Relaxed structures from a DFT study of AlHI2 adsorbed on Al/Sc-terminated Al3Sc(111)

They can include metastable forms and reference structures, such as a clean host or a free molecule. Learned potentials proposed many of the starting structures, and made any amorphous part.

A slab (Al49HI2Sc16), relaxed in rev-vdW-DF2 with the first 32 atoms held:
68
Lattice="11.5808 0 0 -5.7904 10.0292 0 0 0 25" pbc="T T F"
Sc 0 0 6
Al 2.895 0 6
Sc 5.79 0 6
Al 8.686 0 6
Al -1.448 2.507 6
Al 1.448 2.507 6
Al 4.343 2.507 6
Al 7.238 2.507 6
Sc -2.895 5.015 6
Al 0 5.015 6
Sc 2.895 5.015 6
Al 5.79 5.015 6
Al -4.343 7.522 6
Al -1.448 7.522 6
Al 1.448 7.522 6
Al 4.343 7.522 6
Al 1.448 0.836 8.364
Al 4.343 0.836 8.364
Al 7.238 0.836 8.364
Al 10.133 0.836 8.364
Sc 0 3.343 8.364
Al 2.895 3.343 8.364
Sc 5.79 3.343 8.364
Al 8.686 3.343 8.364
Al -1.448 5.85 8.364
Al 1.448 5.85 8.364
Al 4.343 5.85 8.364
Al 7.238 5.85 8.364
Sc -2.895 8.358 8.364
Al 0 8.358 8.364
Sc 2.895 8.358 8.364
Al 5.79 8.358 8.364
Sc 2.884 1.671 10.715
Al -1.431 4.189 10.732
Al 7.21 4.179 10.739
Sc -0.007 6.679 10.714
Sc 5.797 6.679 10.709
Al 1.423 9.181 10.741
Al 4.358 9.182 10.746
Al 0.01 1.675 10.763
Al 5.775 1.684 10.779
Sc 8.689 1.689 10.764
Al 1.403 4.152 10.774
Al 4.376 4.152 10.772
Al -2.899 6.735 10.767
Al 2.895 6.72 10.78
Al -4.332 9.183 10.793
Al -1.467 9.188 10.818
Sc -2.899 5.026 13.038
Al 2.941 9.828 12.96
Al 7.155 2.603 13.084
Sc 2.89 4.981 13.052
Sc 5.849 0.005 13.225
Al 1.432 2.511 13.228
Al -0.007 4.996 13.244
Al 4.334 7.43 13.24
Al -4.302 7.52 13.229
Al 1.472 7.472 13.217
Al -2.861 9.992 13.246
Sc 5.781 9.997 13.198
Al 4.344 2.515 13.252
Al -1.39 2.575 13.26
Al 5.777 4.99 13.268
Al -1.453 7.526 13.265
H 9.547 2.495 15.061
Al 9.43 0.81 15.224
I 7.02 0.352 16.212
I 5.775 9.954 16.378

A slab (Al49HI2Sc16), relaxed in rev-vdW-DF2 with the first 32 atoms held:
68
Lattice="11.5808 0 0 -5.7904 10.0292 0 0 0 25" pbc="T T F"
Sc 0 0 6
Al 2.895 0 6
Sc 5.79 0 6
Al 8.686 0 6
Al -1.448 2.507 6
Al 1.448 2.507 6
Al 4.343 2.507 6
Al 7.238 2.507 6
Sc -2.895 5.015 6
Al 0 5.015 6
Sc 2.895 5.015 6
Al 5.79 5.015 6
Al -4.343 7.522 6
Al -1.448 7.522 6
Al 1.448 7.522 6
Al 4.343 7.522 6
Al 1.448 0.836 8.364
Al 4.343 0.836 8.364
Al 7.238 0.836 8.364
Al 10.133 0.836 8.364
Sc 0 3.343 8.364
Al 2.895 3.343 8.364
Sc 5.79 3.343 8.364
Al 8.686 3.343 8.364
Al -1.448 5.85 8.364
Al 1.448 5.85 8.364
Al 4.343 5.85 8.364
Al 7.238 5.85 8.364
Sc -2.895 8.358 8.364
Al 0 8.358 8.364
Sc 2.895 8.358 8.364
Al 5.79 8.358 8.364
Sc 2.89 1.668 10.707
Sc 8.686 1.68 10.71
Al -1.441 4.164 10.739
Al -2.908 6.702 10.746
Al 2.903 6.68 10.736
Sc 5.783 6.676 10.738
Al 0 1.712 10.77
Al 5.786 1.692 10.801
Al 1.429 4.17 10.807
Al 4.339 4.164 10.782
Al 7.202 4.154 10.756
Sc -0.004 6.701 10.751
Al -4.31 9.168 10.772
Al -1.47 9.192 10.774
Al 1.462 9.206 10.757
Al 4.313 9.18 10.763
Sc 8.682 4.987 13.049
Sc 0.014 0.005 13.051
Al -1.55 7.471 13.138
Al 1.564 7.525 13.057
Al -1.418 2.515 13.243
Al 1.44 2.485 13.247
Al 4.377 2.48 13.221
Al 5.842 4.929 13.168
Al -0.03 4.967 13.174
Sc 2.909 5.025 13.206
Al 4.345 7.605 13.187
Al -2.909 9.998 13.223
Sc 0.013 9.972 13.16
Al 2.933 10.022 13.196
Al 7.231 2.49 13.271
Al -4.335 7.519 13.294
Al 0.983 5.777 15.485
I 0.186 8.479 15.8
I 3.582 5.45 16.099
H 0.252 5.212 16.78

A slab (Al49HI2Sc16), relaxed in rev-vdW-DF2 with the first 32 atoms held:
68
Lattice="11.5808 0 0 -5.7904 10.0292 0 0 0 25" pbc="T T F"
Sc 0 0 6
Al 2.895 0 6
Sc 5.79 0 6
Al 8.686 0 6
Al -1.448 2.507 6
Al 1.448 2.507 6
Al 4.343 2.507 6
Al 7.238 2.507 6
Sc -2.895 5.015 6
Al 0 5.015 6
Sc 2.895 5.015 6
Al 5.79 5.015 6
Al -4.343 7.522 6
Al -1.448 7.522 6
Al 1.448 7.522 6
Al 4.343 7.522 6
Al 1.448 0.836 8.364
Al 4.343 0.836 8.364
Al 7.238 0.836 8.364
Al 10.133 0.836 8.364
Sc 0 3.343 8.364
Al 2.895 3.343 8.364
Sc 5.79 3.343 8.364
Al 8.686 3.343 8.364
Al -1.448 5.85 8.364
Al 1.448 5.85 8.364
Al 4.343 5.85 8.364
Al 7.238 5.85 8.364
Sc -2.895 8.358 8.364
Al 0 8.358 8.364
Sc 2.895 8.358 8.364
Al 5.79 8.358 8.364
Sc 2.893 1.664 10.705
Sc 8.673 1.68 10.742
Al -1.466 4.174 10.736
Sc 0.011 6.681 10.748
Sc 5.788 6.694 10.703
Al -1.473 9.193 10.74
Al 1.457 9.2 10.742
Al -0.004 1.704 10.766
Al 5.778 1.714 10.758
Al 1.448 4.157 10.757
Al 4.348 4.176 10.793
Al 7.216 4.189 10.789
Al -2.898 6.708 10.81
Al 2.902 6.703 10.771
Al -4.313 9.174 10.77
Al 4.3 9.176 10.777
Sc 5.766 0.017 13.047
Al -0.058 4.911 13.051
Al 1.451 7.636 13.135
Sc 5.788 10.015 13.053
Al -1.381 2.47 13.18
Al 1.43 2.467 13.214
Al 7.139 2.499 13.178
Sc 2.837 5.033 13.164
Al 5.738 5.003 13.217
Sc 8.688 4.994 13.203
Al 4.33 7.54 13.231
Al 7.225 7.541 13.238
Al -1.475 7.571 13.176
Al -2.918 10.003 13.242
Al 4.327 2.531 13.256
Al 2.875 10.022 13.294
Al -1.274 6.284 15.487
I 1.469 5.683 15.802
I 8.749 4.18 16.097
H -1.42 7.201 16.777

A slab (Al49HI2Sc16), relaxed in rev-vdW-DF2 with the first 32 atoms held:
68
Lattice="11.5808 0 0 -5.7904 10.0292 0 0 0 25" pbc="T T F"
Sc 0 0 6
Al 2.895 0 6
Sc 5.79 0 6
Al 8.686 0 6
Al -1.448 2.507 6
Al 1.448 2.507 6
Al 4.343 2.507 6
Al 7.238 2.507 6
Sc -2.895 5.015 6
Al 0 5.015 6
Sc 2.895 5.015 6
Al 5.79 5.015 6
Al -4.343 7.522 6
Al -1.448 7.522 6
Al 1.448 7.522 6
Al 4.343 7.522 6
Al 1.448 0.836 8.364
Al 4.343 0.836 8.364
Al 7.238 0.836 8.364
Al 10.133 0.836 8.364
Sc 0 3.343 8.364
Al 2.895 3.343 8.364
Sc 5.79 3.343 8.364
Al 8.686 3.343 8.364
Al -1.448 5.85 8.364
Al 1.448 5.85 8.364
Al 4.343 5.85 8.364
Al 7.238 5.85 8.364
Sc -2.895 8.358 8.364
Al 0 8.358 8.364
Sc 2.895 8.358 8.364
Al 5.79 8.358 8.364
Sc 2.881 1.678 10.742
Sc 8.676 1.671 10.703
Al 4.342 4.168 10.743
Sc 0.006 6.691 10.705
Al 2.883 6.709 10.74
Sc 5.8 6.68 10.748
Al -4.348 9.213 10.735
Al -0.02 1.685 10.789
Al 5.784 1.718 10.777
Al -1.442 4.176 10.793
Al 1.406 4.169 10.758
Al 7.227 4.165 10.77
Al -2.876 6.698 10.758
Al -1.477 9.181 10.767
Al 1.479 9.177 10.77
Al 4.323 9.187 10.809
Sc 2.868 5.028 13.047
Sc 5.802 0.01 13.052
Al 5.694 4.957 13.135
Al -4.282 7.624 13.05
Sc 0.019 0.009 13.205
Al 8.662 0.001 13.238
Al 7.215 2.51 13.231
Al -1.463 2.559 13.216
Al 1.405 2.599 13.178
Sc 8.641 5.056 13.164
Al 4.286 7.522 13.177
Al -1.421 7.558 13.212
Al 1.458 7.555 13.242
Al -2.829 9.99 13.18
Al 4.339 2.529 13.293
Al -0.029 5.016 13.257
Al 5.506 7.976 15.489
I 7.406 5.911 15.808
I 0.741 0.36 16.095
H 4.644 7.652 16.787

A slab (Al49HI2Sc16), relaxed in rev-vdW-DF2 with the first 32 atoms held:
68
Lattice="11.5808 0 0 -5.7904 10.0292 0 0 0 25" pbc="T T F"
Sc 0 0 6
Al 2.895 0 6
Sc 5.79 0 6
Al 8.686 0 6
Al -1.448 2.507 6
Al 1.448 2.507 6
Al 4.343 2.507 6
Al 7.238 2.507 6
Sc -2.895 5.015 6
Al 0 5.015 6
Sc 2.895 5.015 6
Al 5.79 5.015 6
Al -4.343 7.522 6
Al -1.448 7.522 6
Al 1.448 7.522 6
Al 4.343 7.522 6
Al 1.448 0.836 8.364
Al 4.343 0.836 8.364
Al 7.238 0.836 8.364
Al 10.133 0.836 8.364
Sc 0 3.343 8.364
Al 2.895 3.343 8.364
Sc 5.79 3.343 8.364
Al 8.686 3.343 8.364
Al -1.448 5.85 8.364
Al 1.448 5.85 8.364
Al 4.343 5.85 8.364
Al 7.238 5.85 8.364
Sc -2.895 8.358 8.364
Al 0 8.358 8.364
Sc 2.895 8.358 8.364
Al 5.79 8.358 8.364
Sc 2.905 1.675 10.706
Al -1.448 4.196 10.723
Sc -0.005 6.688 10.736
Sc 5.794 6.677 10.71
Al 1.445 9.182 10.728
Al 0.014 1.687 10.78
Al 5.79 1.693 10.754
Sc 8.704 1.665 10.764
Al 7.197 4.147 10.79
Al 1.408 4.162 10.775
Al 4.36 4.159 10.75
Al -2.902 6.723 10.758
Al 2.895 6.718 10.768
Al -4.341 9.194 10.78
Al -1.493 9.171 10.763
Al 4.33 9.173 10.786
Sc -0.026 10.018 13.041
Al -1.4 2.617 13.139
Sc 2.893 5.012 13.053
Sc 8.67 5.029 13.081
Sc 11.565 0.015 13.165
Al 7.265 2.417 13.213
Al 1.482 2.535 13.202
Al 4.383 2.54 13.215
Al 5.73 5.068 13.213
Al 4.316 7.493 13.185
Al -4.323 7.564 13.199
Al 2.801 9.944 13.172
Al -2.902 10.014 13.242
Al 0.005 4.992 13.253
Al 1.452 7.533 13.274
Al -1.476 7.552 13.256
H -2.83 5.034 15.126
Al 7.297 4.199 15.228
I 10.183 0.818 15.57
I 6.418 3.621 17.484
